Relaxed crystal structures

SrCdIn (Pnma), relaxed in r2SCAN:
{"group": "Pnma", "cell": {"a": 8.022, "b": 5.037, "c": 8.679}, "sites": [["Sr", "4c", 0.0011, 0.25, 0.2125], ["Cd", "4c", 0.3005, 0.25, 0.9157], ["In", "4c", 0.2005, 0.25, 0.5861]]}

SrInAl (Pnma), relaxed in PBE:
{"group": "Pnma", "cell": {"a": 8.064, "b": 4.977, "c": 8.296}, "sites": [["Sr", "4c", -0.0016, 0.25, 0.2043], ["In", "4c", 0.311, 0.25, 0.9109], ["Al", "4c", 0.1835, 0.25, 0.5878]]}

LiSrIn (Pnma), relaxed in PBE:
{"group": "Pnma", "cell": {"a": 7.615, "b": 4.85, "c": 9.224}, "sites": [["Sr", "4c", -0.0427, 0.25, 0.1818], ["In", "4c", 0.3601, 0.25, 0.9478], ["Li", "4c", 0.2176, 0.25, 0.6301]]}

SrGaAl (Pnma), relaxed in r2SCAN:
{"group": "Pnma", "cell": {"a": 7.824, "b": 4.719, "c": 7.791}, "sites": [["Sr", "4c", 0.006, 0.25, 0.1981], ["Ga", "4c", 0.3146, 0.25, 0.9088], ["Al", "4c", 0.1741, 0.25, 0.5887]]}

SrTlIn (P63mc), relaxed in r2SCAN:
{"group": "P6_3mc", "cell": {"a": 5.072, "c": 8.221}, "sites": [["Sr", "2a", 0, 0, 0.25], ["In", "2b", "1/3", "2/3", 0.0425], ["Tl", "2b", "1/3", "2/3", 0.4469]]}

SrCdAl (Imma), relaxed in PBE:
{"group": "Imma", "cell": {"a": 6.089, "b": 6.013, "c": 8.512}, "sites": [["Sr", "4e", 0, 0.25, 0.3714], ["Al", "4a", 0, 0, 0], ["Cd", "4d", 0.25, 0.25, 0.75]]}

SrCdSn (Pnma), relaxed in r2SCAN:
{"group": "Pnma", "cell": {"a": 8.18, "b": 4.955, "c": 8.637}, "sites": [["Sr", "4c", 0.0037, 0.25, 0.2036], ["Sn", "4c", 0.2848, 0.25, 0.9047], ["Cd", "4c", 0.1698, 0.25, 0.5803]]}

SrInGa (Pnma), relaxed in r2SCAN:
{"group": "Pnma", "cell": {"a": 7.989, "b": 4.919, "c": 8.14}, "sites": [["Sr", "4c", -0.0075, 0.25, 0.2046], ["In", "4c", 0.3164, 0.25, 0.9104], ["Ga", "4c", 0.1857, 0.25, 0.5884]]}
